Relaxed structures from a DFT study of the etch step (*O)2SiF(OH) + HF(g) + HF(g) → (*O)SiF2(OH) + *OH + HF(g) (HF breaking the Si-O back bond, with a second HF as the proton's relay) on α-quartz SiO2(0001) with 9.7 geminal silanols per nm²

They can include metastable forms and reference structures, such as a clean host or a free molecule. Learned potentials proposed many of the starting structures, and made any amorphous part.

A slab (F3H29O83Si35), relaxed in r2SCAN+rVV10 with the first 56 atoms held:
150
Lattice="12.8783 0 0 -6.4392 11.153 0 0 0 27.5" pbc="T T F"
O 4.898 0.035 6
H 0.004 0.703 6.009
O 0.299 1.628 6
H 8.283 2.296 6.009
O 8.578 3.221 6
H 3.683 3.89 6.009
O 3.978 4.815 6
H -0.916 5.483 6.009
O -0.621 6.408 6
H 7.363 7.076 6.009
O 7.658 8.001 6
H 2.764 8.669 6.009
O 3.058 9.595 6
H -1.836 10.263 6.009
H 6.634 0.006 6.192
H 2.035 1.599 6.192
H 10.314 3.192 6.192
H 5.714 4.786 6.192
H 1.115 6.379 6.192
H -3.484 7.972 6.192
H 4.794 9.565 6.192
O 7.541 0.274 6.441
O 2.942 1.867 6.441
O -1.658 3.46 6.441
O 6.621 5.053 6.441
O 2.022 6.647 6.441
O -2.578 8.24 6.441
O 5.701 9.833 6.441
Si 4.106 0.968 7.098
Si -0.493 2.562 7.098
Si 7.786 4.155 7.098
Si 3.187 5.748 7.098
Si -1.413 7.341 7.098
Si 6.866 8.935 7.098
Si 2.267 10.528 7.098
O 9.677 0.513 7.697
O 5.077 2.107 7.697
O 0.478 3.7 7.697
O 8.757 5.293 7.697
O 4.157 6.887 7.697
O -0.442 8.48 7.697
O -5.042 10.073 7.697
O -0.869 1.538 8.291
O 7.41 3.131 8.291
O 2.81 4.724 8.291
O -1.789 6.317 8.291
O 6.49 7.911 8.291
O 1.891 9.504 8.291
O -2.709 11.097 8.291
Si 10.744 0.739 8.89
Si 6.144 2.333 8.89
Si 1.545 3.926 8.89
Si -3.054 5.519 8.89
Si 5.225 7.113 8.89
Si 0.625 8.706 8.89
Si -3.974 10.299 8.89
O 6.633 0.911 9.469
O 2.022 2.513 9.502
O 10.291 4.102 9.496
O 5.691 5.689 9.482
O 1.104 7.29 9.489
O -3.497 8.886 9.495
O 4.798 10.473 9.472
O 10.052 1.567 10.087
O 5.466 3.159 10.099
O 0.857 4.769 10.089
O 9.147 6.369 10.095
O 4.544 7.946 10.093
O -0.063 9.536 10.091
O -4.656 11.134 10.094
Si 1.73 1.472 10.704
Si 10 3.057 10.695
Si 5.417 4.656 10.693
Si 0.826 6.261 10.703
Si -3.764 7.86 10.715
Si 4.495 9.446 10.68
Si -0.106 11.035 10.677
O 4.864 0.114 11.304
O 8.532 3.258 11.338
O 3.027 9.679 11.307
O 0.265 1.678 11.35
O 3.959 4.846 11.36
O -0.612 6.499 11.396
O 7.675 8.107 11.413
O 7.441 0.105 11.831
O -1.755 3.275 11.836
O 6.553 4.9 11.817
O 1.971 6.481 11.824
O -2.622 8.099 11.838
O 5.611 9.672 11.827
O 2.851 1.687 11.854
Si 2.332 10.59 12.449
Si 4.172 0.995 12.465
Si -0.452 2.584 12.484
Si 7.848 4.195 12.465
Si 3.259 5.777 12.482
Si -1.331 7.415 12.523
Si 6.904 9.011 12.514
O 9.809 0.563 12.943
O 5.223 2.08 13.019
O 0.605 3.698 12.981
O 8.943 5.266 12.961
O 4.338 6.85 13.001
O -0.291 8.511 13.082
O -4.976 10.162 13.071
O 3.77 0.069 13.731
O 1.947 9.703 13.74
O -0.869 1.722 13.785
O 7.398 3.362 13.772
O 2.797 4.92 13.777
O -1.794 6.533 13.794
O 6.472 8.143 13.803
Si -3.878 10.301 14.237
Si 10.727 0.845 14.259
Si 6.17 2.444 14.285
Si 1.522 4.057 14.262
Si -3.028 5.604 14.263
Si 5.248 7.209 14.297
Si 0.713 8.835 14.318
O -3.276 8.99 14.897
O 4.923 10.699 14.944
O 6.937 1.217 14.994
O 2.247 2.78 14.97
O -2.273 4.36 14.963
O 6.034 5.962 14.97
O 1.429 7.54 14.977
H -3.692 8.114 15.07
H 6.578 0.33 15.216
H 10.203 3.484 15.153
H 5.625 5.102 15.191
H 0.991 6.687 15.171
H 4.487 9.856 15.153
H 8.881 1.595 15.28
O 9.835 1.789 15.261
H 1.729 2.057 15.337
H 4.305 3.172 15.29
O 5.259 3.346 15.307
H -0.346 4.767 15.268
O 0.614 4.942 15.289
H 7.94 6.26 15.252
O 8.895 6.464 15.279
H 3.347 7.824 15.305
O 4.299 8.036 15.334
O -0.032 9.788 15.404
F -4.581 11.123 15.449
H -0.648 9.415 16.063
H -4.219 10.379 16.946
F -1.59 8.836 17.361
H -2.455 9.208 17.448
F -3.872 9.965 17.715

A slab (F2H28O83Si35), relaxed in r2SCAN+rVV10 with the first 56 atoms held:
148
Lattice="12.8783 0 0 -6.4392 11.153 0 0 0 27.5" pbc="T T F"
O 4.898 0.035 6
H 0.004 0.703 6.009
O 0.299 1.628 6
H 8.283 2.296 6.009
O 8.578 3.221 6
H 3.683 3.89 6.009
O 3.978 4.815 6
H -0.916 5.483 6.009
O -0.621 6.408 6
H 7.363 7.076 6.009
O 7.658 8.001 6
H 2.764 8.669 6.009
O 3.058 9.595 6
H -1.836 10.263 6.009
H 6.634 0.006 6.192
H 2.035 1.599 6.192
H 10.314 3.192 6.192
H 5.714 4.786 6.192
H 1.115 6.379 6.192
H -3.484 7.972 6.192
H 4.794 9.565 6.192
O 7.541 0.274 6.441
O 2.942 1.867 6.441
O -1.658 3.46 6.441
O 6.621 5.053 6.441
O 2.022 6.647 6.441
O -2.578 8.24 6.441
O 5.701 9.833 6.441
Si 4.106 0.968 7.098
Si -0.493 2.562 7.098
Si 7.786 4.155 7.098
Si 3.187 5.748 7.098
Si -1.413 7.341 7.098
Si 6.866 8.935 7.098
Si 2.267 10.528 7.098
O 9.677 0.513 7.697
O 5.077 2.107 7.697
O 0.478 3.7 7.697
O 8.757 5.293 7.697
O 4.157 6.887 7.697
O -0.442 8.48 7.697
O -5.042 10.073 7.697
O -0.869 1.538 8.291
O 7.41 3.131 8.291
O 2.81 4.724 8.291
O -1.789 6.317 8.291
O 6.49 7.911 8.291
O 1.891 9.504 8.291
O -2.709 11.097 8.291
Si 10.744 0.739 8.89
Si 6.144 2.333 8.89
Si 1.545 3.926 8.89
Si -3.054 5.519 8.89
Si 5.225 7.113 8.89
Si 0.625 8.706 8.89
Si -3.974 10.299 8.89
O 6.627 0.909 9.469
O 2.036 2.528 9.531
O 10.295 4.101 9.488
O 5.696 5.693 9.489
O 1.124 7.297 9.488
O -3.502 8.883 9.493
O 4.788 10.469 9.466
O 10.05 1.575 10.086
O 5.479 3.159 10.108
O 0.847 4.775 10.078
O 9.151 6.362 10.102
O 4.502 7.938 10.071
O -0.062 9.54 10.093
O -4.65 11.143 10.086
Si 1.733 1.47 10.721
Si 10.007 3.067 10.697
Si 5.422 4.66 10.699
Si 0.833 6.263 10.694
Si -3.789 7.855 10.709
Si 4.444 9.436 10.66
Si -0.105 11.039 10.683
O 4.87 0.121 11.323
O 0.261 1.686 11.342
O 2.971 9.697 11.265
O 8.554 3.302 11.36
O 3.959 4.839 11.36
O -0.618 6.528 11.353
O 7.642 8.088 11.385
O 7.43 0.131 11.844
O -1.747 3.289 11.834
O 6.551 4.907 11.828
O 1.964 6.46 11.834
O -2.652 8.112 11.843
O 5.522 9.625 11.834
O 2.847 1.65 11.894
Si 2.332 10.613 12.436
Si 4.162 0.955 12.506
Si -0.448 2.589 12.479
Si 7.847 4.218 12.491
Si 3.26 5.761 12.491
Si -1.327 7.44 12.482
Si 6.87 9.024 12.472
O 9.824 0.57 12.928
H -4.137 10.179 12.875
O -5.094 10.274 12.907
O 0.606 3.711 12.968
O 8.901 5.309 13.037
O 4.337 6.835 13.007
O -0.289 8.546 13.037
O 5.167 2.025 13.154
O 1.964 9.719 13.731
O -2.697 11.047 13.677
O -0.872 1.748 13.789
O 7.383 3.344 13.763
O 2.81 4.886 13.78
O -1.755 6.56 13.765
O 6.472 8.168 13.781
Si 10.71 0.891 14.262
Si 6.187 2.438 14.347
Si 1.521 4.041 14.258
Si -3.036 5.723 14.29
Si 5.255 7.237 14.286
Si 0.748 8.809 14.263
O 1.48 7.493 14.852
O 7.002 1.215 15.023
O 2.187 2.741 14.977
O 6.054 6.013 14.987
O 4.84 10.77 15.033
O -2.354 4.496 15.087
H 1.035 6.652 15.088
H 4.459 9.883 15.142
O 9.816 1.899 15.198
H 10.152 3.589 15.17
H 5.658 5.157 15.233
O -3.892 6.759 15.23
Si -3.062 10.74 15.215
H 6.623 0.367 15.315
H 8.872 1.669 15.268
H 1.617 2.038 15.311
H -0.339 4.792 15.271
O 0.623 4.952 15.278
H 8.027 6.601 15.263
H 3.346 7.847 15.258
O 4.293 8.074 15.305
O 5.336 3.364 15.393
O -0.01 9.681 15.418
H 4.4 3.14 15.491
H -3.298 8.416 15.47
F 1.907 0.023 15.572
O -2.757 9.224 15.618
H -0.856 9.324 15.733
F 4.319 0.497 16.1

A slab (F2H28O83Si35), relaxed in r2SCAN+rVV10 with the first 56 atoms held:
148
Lattice="12.8783 0 0 -6.4392 11.153 0 0 0 27.5" pbc="T T F"
O 4.898 0.035 6
H 0.004 0.703 6.009
O 0.299 1.628 6
H 8.283 2.296 6.009
O 8.578 3.221 6
H 3.683 3.89 6.009
O 3.978 4.815 6
H -0.916 5.483 6.009
O -0.621 6.408 6
H 7.363 7.076 6.009
O 7.658 8.001 6
H 2.764 8.669 6.009
O 3.058 9.595 6
H -1.836 10.263 6.009
H 6.634 0.006 6.192
H 2.035 1.599 6.192
H 10.314 3.192 6.192
H 5.714 4.786 6.192
H 1.115 6.379 6.192
H -3.484 7.972 6.192
H 4.794 9.565 6.192
O 7.541 0.274 6.441
O 2.942 1.867 6.441
O -1.658 3.46 6.441
O 6.621 5.053 6.441
O 2.022 6.647 6.441
O -2.578 8.24 6.441
O 5.701 9.833 6.441
Si 4.106 0.968 7.098
Si -0.493 2.562 7.098
Si 7.786 4.155 7.098
Si 3.187 5.748 7.098
Si -1.413 7.341 7.098
Si 6.866 8.935 7.098
Si 2.267 10.528 7.098
O 9.677 0.513 7.697
O 5.077 2.107 7.697
O 0.478 3.7 7.697
O 8.757 5.293 7.697
O 4.157 6.887 7.697
O -0.442 8.48 7.697
O -5.042 10.073 7.697
O -0.869 1.538 8.291
O 7.41 3.131 8.291
O 2.81 4.724 8.291
O -1.789 6.317 8.291
O 6.49 7.911 8.291
O 1.891 9.504 8.291
O -2.709 11.097 8.291
Si 10.744 0.739 8.89
Si 6.144 2.333 8.89
Si 1.545 3.926 8.89
Si -3.054 5.519 8.89
Si 5.225 7.113 8.89
Si 0.625 8.706 8.89
Si -3.974 10.299 8.89
O 6.704 0.917 9.423
O 2.021 2.518 9.526
O 10.281 4.11 9.514
O 5.679 5.686 9.488
O 1.089 7.285 9.487
O -3.464 8.89 9.477
O 4.786 10.484 9.51
O 10.039 1.577 10.078
O 5.461 3.146 10.102
O 0.831 4.757 10.074
O 9.144 6.387 10.094
O 4.552 7.955 10.095
O -0.065 9.54 10.081
O -4.666 11.125 10.094
Si -0.092 11.055 10.623
Si 1.708 1.461 10.715
Si 9.982 3.058 10.707
Si 5.387 4.647 10.692
Si 0.787 6.244 10.683
Si -3.762 7.884 10.703
Si 4.487 9.445 10.713
O 4.854 0.215 11.132
O 0.231 1.664 11.337
O 3.91 4.829 11.325
O -0.671 6.455 11.348
O 3.012 9.658 11.342
O 8.515 3.266 11.354
O 7.702 8.221 11.396
O 7.406 0.092 11.826
O 6.509 4.885 11.831
O 1.905 6.453 11.825
O -2.63 8.112 11.846
O 2.798 1.624 11.902
O -1.774 3.267 11.851
O 5.593 9.664 11.877
Si 4.176 0.948 12.401
Si -0.475 2.556 12.49
Si 7.798 4.174 12.488
Si 3.201 5.743 12.459
Si -1.357 7.359 12.494
Si 2.29 10.578 12.465
Si 6.871 8.966 12.569
O 9.759 0.556 12.957
O 5.141 2.074 13.025
O 0.594 3.647 13.004
O 8.873 5.254 13.015
O 4.258 6.824 12.979
O -0.31 8.456 13.035
H -2.476 10.07 13.24
O -5.109 10.03 13.417
O -2.461 10.981 13.56
O 6.455 7.901 13.693
O -0.9 1.684 13.778
O 7.337 3.316 13.774
O 2.768 4.898 13.763
O -1.824 6.501 13.777
O 1.873 9.715 13.769
Si 10.699 0.812 14.262
Si 6.107 2.398 14.287
Si 1.515 4.024 14.279
Si -3.039 5.555 14.279
Si 5.187 7.104 14.279
Si 0.649 8.805 14.298
O -2.255 4.301 14.925
O 4.899 10.661 14.922
O 6.887 1.15 14.953
O 2.281 2.799 15.011
O 5.907 5.846 14.989
O 1.4 7.542 14.973
Si -4.607 9.905 14.957
H 10.218 3.433 15.145
O -3.255 9.026 15.141
H 6.488 0.288 15.183
H 5.493 4.994 15.229
H 0.978 6.684 15.183
H 4.502 9.803 15.151
H 8.867 1.568 15.297
O 9.823 1.753 15.283
H 1.865 1.971 15.275
H 4.241 3.079 15.315
O 5.199 3.251 15.347
H -0.352 4.732 15.273
O 0.602 4.932 15.285
H 3.332 7.835 15.27
O 4.29 8.015 15.295
H 8.002 6.268 15.361
O 8.965 6.4 15.375
H -3.447 8.087 15.366
H -1.201 9.533 15.354
O -0.242 9.682 15.353
F 2.033 0.205 15.545
F 7.189 9.258 15.903

A slab (F3H29O83Si35), relaxed in r2SCAN+rVV10 with the first 56 atoms held:
150
Lattice="12.8783 0 0 -6.4392 11.153 0 0 0 27.5" pbc="T T F"
O 4.898 0.035 6
H 0.004 0.703 6.009
O 0.299 1.628 6
H 8.283 2.296 6.009
O 8.578 3.221 6
H 3.683 3.89 6.009
O 3.978 4.815 6
H -0.916 5.483 6.009
O -0.621 6.408 6
H 7.363 7.076 6.009
O 7.658 8.001 6
H 2.764 8.669 6.009
O 3.058 9.595 6
H -1.836 10.263 6.009
H 6.634 0.006 6.192
H 2.035 1.599 6.192
H 10.314 3.192 6.192
H 5.714 4.786 6.192
H 1.115 6.379 6.192
H -3.484 7.972 6.192
H 4.794 9.565 6.192
O 7.541 0.274 6.441
O 2.942 1.867 6.441
O -1.658 3.46 6.441
O 6.621 5.053 6.441
O 2.022 6.647 6.441
O -2.578 8.24 6.441
O 5.701 9.833 6.441
Si 4.106 0.968 7.098
Si -0.493 2.562 7.098
Si 7.786 4.155 7.098
Si 3.187 5.748 7.098
Si -1.413 7.341 7.098
Si 6.866 8.935 7.098
Si 2.267 10.528 7.098
O 9.677 0.513 7.697
O 5.077 2.107 7.697
O 0.478 3.7 7.697
O 8.757 5.293 7.697
O 4.157 6.887 7.697
O -0.442 8.48 7.697
O -5.042 10.073 7.697
O -0.869 1.538 8.291
O 7.41 3.131 8.291
O 2.81 4.724 8.291
O -1.789 6.317 8.291
O 6.49 7.911 8.291
O 1.891 9.504 8.291
O -2.709 11.097 8.291
Si 10.744 0.739 8.89
Si 6.144 2.333 8.89
Si 1.545 3.926 8.89
Si -3.054 5.519 8.89
Si 5.225 7.113 8.89
Si 0.625 8.706 8.89
Si -3.974 10.299 8.89
O 6.626 0.908 9.465
O 2.008 2.505 9.49
O 10.296 4.109 9.51
O 5.699 5.689 9.476
O 1.099 7.285 9.478
O -3.502 8.88 9.483
O 4.783 10.475 9.488
O 10.062 1.577 10.091
O 5.472 3.161 10.099
O 0.864 4.76 10.094
O 9.138 6.364 10.091
O 4.559 7.95 10.101
O -0.064 9.535 10.09
O -4.652 11.132 10.099
Si 1.737 1.474 10.706
Si 10.025 3.064 10.716
Si 5.429 4.66 10.691
Si 0.824 6.255 10.692
Si -3.768 7.855 10.703
Si 4.513 9.445 10.703
Si -0.106 11.034 10.676
O 4.876 0.111 11.327
O 3.967 4.858 11.346
O 0.289 1.672 11.39
O 8.569 3.267 11.389
O -0.626 6.465 11.367
O 7.673 8.09 11.405
O 3.051 9.647 11.363
O 7.463 0.107 11.808
O 2.877 1.714 11.828
O -1.718 3.275 11.849
O 6.569 4.903 11.811
O 1.969 6.493 11.807
O -2.617 8.096 11.813
O 5.648 9.69 11.833
Si 4.189 1.034 12.462
Si -0.423 2.584 12.522
Si 7.859 4.216 12.49
Si 3.264 5.795 12.46
Si -1.325 7.405 12.482
Si 6.945 9.016 12.514
Si 2.326 10.585 12.462
O 9.818 0.546 12.954
O 5.25 2.131 12.974
O 0.632 3.68 13.047
O 8.935 5.305 12.994
O 4.346 6.879 12.96
O -0.25 8.493 12.988
O -4.888 10.118 13.066
O 3.782 0.164 13.76
O -0.887 1.713 13.808
O 7.388 3.405 13.806
O 2.813 4.955 13.761
O -1.779 6.571 13.786
O 6.473 8.171 13.807
O 1.902 9.765 13.787
Si 10.673 0.911 14.274
Si 6.139 2.493 14.282
Si 1.561 4.093 14.313
Si -3.022 5.664 14.281
Si 5.222 7.257 14.27
Si 0.661 8.853 14.282
Si -3.855 10.379 14.283
O -3.1 9.102 14.909
O 6.886 1.245 14.993
O -2.279 4.428 15.004
O 5.945 6.024 15.021
O 1.417 7.607 14.984
O 2.29 2.863 15.073
H -3.531 8.252 15.147
H 4.423 9.835 15.068
O 4.759 10.766 15.107
H 6.485 0.376 15.188
O 9.778 1.881 15.233
H 10.183 3.561 15.194
H 5.539 5.151 15.196
H 1.006 6.74 15.187
H 3.304 7.931 15.234
O 4.252 8.171 15.224
H 8.828 1.668 15.287
H 4.25 3.183 15.297
O 5.205 3.383 15.283
H -0.297 4.812 15.338
O 0.65 5.034 15.291
H 7.983 6.387 15.297
O 8.937 6.573 15.288
H -1.209 9.521 15.297
O -0.26 9.743 15.297
F -4.657 11.138 15.411
H 1.765 2.406 15.761
H 5.485 10.94 16.4
F 0.566 2.16 16.941
H 0.202 1.283 17.091
F 5.949 11.116 17.244

A slab (F3H29O83Si35), relaxed in r2SCAN+rVV10 with the first 56 atoms held:
150
Lattice="12.8783 0 0 -6.4392 11.153 0 0 0 27.5" pbc="T T F"
O 4.898 0.035 6
H 0.004 0.703 6.009
O 0.299 1.628 6
H 8.283 2.296 6.009
O 8.578 3.221 6
H 3.683 3.89 6.009
O 3.978 4.815 6
H -0.916 5.483 6.009
O -0.621 6.408 6
H 7.363 7.076 6.009
O 7.658 8.001 6
H 2.764 8.669 6.009
O 3.058 9.595 6
H -1.836 10.263 6.009
H 6.634 0.006 6.192
H 2.035 1.599 6.192
H 10.314 3.192 6.192
H 5.714 4.786 6.192
H 1.115 6.379 6.192
H -3.484 7.972 6.192
H 4.794 9.565 6.192
O 7.541 0.274 6.441
O 2.942 1.867 6.441
O -1.658 3.46 6.441
O 6.621 5.053 6.441
O 2.022 6.647 6.441
O -2.578 8.24 6.441
O 5.701 9.833 6.441
Si 4.106 0.968 7.098
Si -0.493 2.562 7.098
Si 7.786 4.155 7.098
Si 3.187 5.748 7.098
Si -1.413 7.341 7.098
Si 6.866 8.935 7.098
Si 2.267 10.528 7.098
O 9.677 0.513 7.697
O 5.077 2.107 7.697
O 0.478 3.7 7.697
O 8.757 5.293 7.697
O 4.157 6.887 7.697
O -0.442 8.48 7.697
O -5.042 10.073 7.697
O -0.869 1.538 8.291
O 7.41 3.131 8.291
O 2.81 4.724 8.291
O -1.789 6.317 8.291
O 6.49 7.911 8.291
O 1.891 9.504 8.291
O -2.709 11.097 8.291
Si 10.744 0.739 8.89
Si 6.144 2.333 8.89
Si 1.545 3.926 8.89
Si -3.054 5.519 8.89
Si 5.225 7.113 8.89
Si 0.625 8.706 8.89
Si -3.974 10.299 8.89
O 6.634 0.91 9.465
O 2.004 2.503 9.491
O 10.296 4.108 9.508
O 5.687 5.689 9.484
O 1.104 7.288 9.484
O -3.489 8.88 9.472
O 4.786 10.479 9.493
O 10.05 1.578 10.086
O 5.471 3.161 10.1
O 0.859 4.759 10.09
O 9.141 6.365 10.091
O 4.562 7.953 10.101
O -0.066 9.536 10.087
O -4.651 11.127 10.102
Si 1.73 1.47 10.703
Si 10.011 3.064 10.71
Si 5.42 4.658 10.699
Si 0.819 6.253 10.691
Si -3.765 7.861 10.694
Si 4.515 9.447 10.706
Si -0.105 11.035 10.672
O 4.87 0.117 11.308
O 0.275 1.657 11.379
O 8.562 3.289 11.388
O 3.957 4.846 11.361
O -0.637 6.468 11.353
O 7.672 8.113 11.375
O 3.05 9.65 11.36
O 7.455 0.101 11.814
O 2.864 1.712 11.832
O -1.734 3.262 11.848
O 6.557 4.908 11.82
O 1.953 6.473 11.821
O -2.625 8.1 11.814
O 5.646 9.696 11.84
Si 4.185 1.032 12.449
Si -0.442 2.566 12.509
Si 7.852 4.229 12.5
Si 3.248 5.778 12.478
Si -1.331 7.406 12.475
Si 6.94 9.001 12.511
Si 2.322 10.578 12.465
O 9.81 0.543 12.961
O 5.247 2.125 12.968
O 0.617 3.663 13.026
O 8.913 5.324 13.02
O 4.316 6.864 12.987
O -0.255 8.495 12.978
O -4.903 10.095 13.103
O 3.784 0.149 13.739
O -0.885 1.701 13.809
O 7.388 3.394 13.803
O 2.792 4.934 13.78
O -1.771 6.565 13.777
O 6.473 8.108 13.76
O 1.903 9.746 13.784
Si 10.669 0.901 14.28
Si 6.148 2.471 14.274
Si 1.537 4.062 14.296
Si -3.02 5.675 14.294
Si 5.226 7.233 14.282
Si 0.655 8.84 14.275
Si -3.85 10.377 14.294
O 6.904 1.218 14.965
O 2.291 2.817 15.021
O -2.261 4.418 14.975
O 5.919 5.989 15.032
O 1.402 7.582 14.969
O -3.08 9.135 14.958
H 4.422 9.822 15.051
O 4.744 10.758 15.114
H 6.501 0.351 15.173
O 9.782 1.883 15.236
H 10.189 3.559 15.174
H 5.509 5.122 15.208
H 0.98 6.727 15.186
H 3.327 7.937 15.242
O 4.272 8.178 15.228
H 8.832 1.672 15.287
H 4.259 3.133 15.292
O 5.211 3.335 15.296
H -0.339 4.782 15.28
O 0.62 4.962 15.301
O 9.002 6.578 15.344
H -3.535 8.329 15.286
H -1.208 9.515 15.305
O -0.257 9.73 15.296
F 1.809 0.084 15.384
H 1.831 2.038 15.354
H 8.044 6.449 15.425
H 5.523 10.742 16.414
F 7.361 8.614 16.465
H 6.899 9.357 16.839
F 6.044 10.604 17.224

A slab (F3H29O83Si35), relaxed in r2SCAN+rVV10 with the first 56 atoms held:
150
Lattice="12.8783 0 0 -6.4392 11.153 0 0 0 27.5" pbc="T T F"
O 4.898 0.035 6
H 0.004 0.703 6.009
O 0.299 1.628 6
H 8.283 2.296 6.009
O 8.578 3.221 6
H 3.683 3.89 6.009
O 3.978 4.815 6
H -0.916 5.483 6.009
O -0.621 6.408 6
H 7.363 7.076 6.009
O 7.658 8.001 6
H 2.764 8.669 6.009
O 3.058 9.595 6
H -1.836 10.263 6.009
H 6.634 0.006 6.192
H 2.035 1.599 6.192
H 10.314 3.192 6.192
H 5.714 4.786 6.192
H 1.115 6.379 6.192
H -3.484 7.972 6.192
H 4.794 9.565 6.192
O 7.541 0.274 6.441
O 2.942 1.867 6.441
O -1.658 3.46 6.441
O 6.621 5.053 6.441
O 2.022 6.647 6.441
O -2.578 8.24 6.441
O 5.701 9.833 6.441
Si 4.106 0.968 7.098
Si -0.493 2.562 7.098
Si 7.786 4.155 7.098
Si 3.187 5.748 7.098
Si -1.413 7.341 7.098
Si 6.866 8.935 7.098
Si 2.267 10.528 7.098
O 9.677 0.513 7.697
O 5.077 2.107 7.697
O 0.478 3.7 7.697
O 8.757 5.293 7.697
O 4.157 6.887 7.697
O -0.442 8.48 7.697
O -5.042 10.073 7.697
O -0.869 1.538 8.291
O 7.41 3.131 8.291
O 2.81 4.724 8.291
O -1.789 6.317 8.291
O 6.49 7.911 8.291
O 1.891 9.504 8.291
O -2.709 11.097 8.291
Si 10.744 0.739 8.89
Si 6.144 2.333 8.89
Si 1.545 3.926 8.89
Si -3.054 5.519 8.89
Si 5.225 7.113 8.89
Si 0.625 8.706 8.89
Si -3.974 10.299 8.89
O 6.641 0.912 9.46
O 2.031 2.516 9.503
O 10.306 4.097 9.474
O 5.67 5.686 9.494
O 1.111 7.3 9.514
O -3.507 8.878 9.483
O 4.798 10.479 9.482
O 10.024 1.561 10.072
O 5.466 3.155 10.103
O 0.854 4.768 10.083
O 9.146 6.36 10.097
O 4.555 7.951 10.098
O -0.07 9.549 10.084
O -4.641 11.139 10.102
Si 1.744 1.479 10.709
Si 9.966 3.056 10.66
Si 5.398 4.651 10.705
Si 0.823 6.252 10.711
Si -3.772 7.855 10.706
Si 4.514 9.449 10.693
Si -0.093 11.048 10.679
O 4.898 0.169 11.334
O 0.268 1.692 11.338
O 8.494 3.297 11.267
O 3.053 9.667 11.342
O 3.938 4.816 11.379
O -0.63 6.476 11.377
O 7.666 8.084 11.401
O 7.474 0.117 11.812
O -1.818 3.241 11.83
O 6.524 4.905 11.838
O -2.623 8.105 11.816
O 5.645 9.686 11.824
O 2.854 1.707 11.87
O 1.951 6.437 11.859
Si -0.492 2.586 12.447
Si 7.845 4.204 12.438
Si 4.184 1.032 12.499
Si 3.232 5.716 12.522
Si -1.337 7.411 12.495
Si 6.924 8.996 12.518
Si 2.348 10.601 12.46
O 9.832 0.571 12.949
O 0.503 3.768 12.919
O 8.936 5.279 12.938
O -0.27 8.497 13.021
O 5.198 2.132 13.104
O 4.308 6.77 13.074
O -4.919 10.097 13.085
O 3.775 0.088 13.739
O 7.459 3.32 13.726
O -0.842 1.729 13.776
O 2.741 4.825 13.798
O -1.805 6.555 13.781
O 6.451 8.121 13.784
O 1.934 9.739 13.76
Si 1.369 4.105 14.227
Si -3.048 5.629 14.245
Si 10.752 0.846 14.263
Si 6.242 2.436 14.314
Si 5.247 7.195 14.328
Si 0.697 8.839 14.28
Si -3.868 10.333 14.292
O -2.284 4.386 14.947
O 1.454 7.565 14.936
O 4.955 10.704 14.94
O 6.992 1.158 14.95
H 1.221 1.94 14.968
O 1.811 2.709 14.993
O 6.065 5.989 15.033
O -3.18 9.048 14.95
H 10.199 3.509 15.143
H 6.565 0.324 15.238
O 0.521 5.053 15.237
H 0.991 6.737 15.174
H -3.617 8.193 15.151
H 4.531 9.857 15.161
H 8.92 1.584 15.302
O 9.871 1.796 15.268
H -0.439 4.863 15.271
H 5.713 5.102 15.257
H 7.932 6.304 15.255
O 8.892 6.492 15.266
H 3.348 7.861 15.299
O 4.303 8.054 15.345
F 1.783 0.032 15.383
O 5.521 3.399 15.416
O -0.146 9.722 15.355
H -1.096 9.568 15.46
H 4.821 3.056 15.995
H 2.697 2.578 16.082
F 4.518 0.218 16.646
H 3.997 0.98 16.828
F 3.376 2.487 16.813
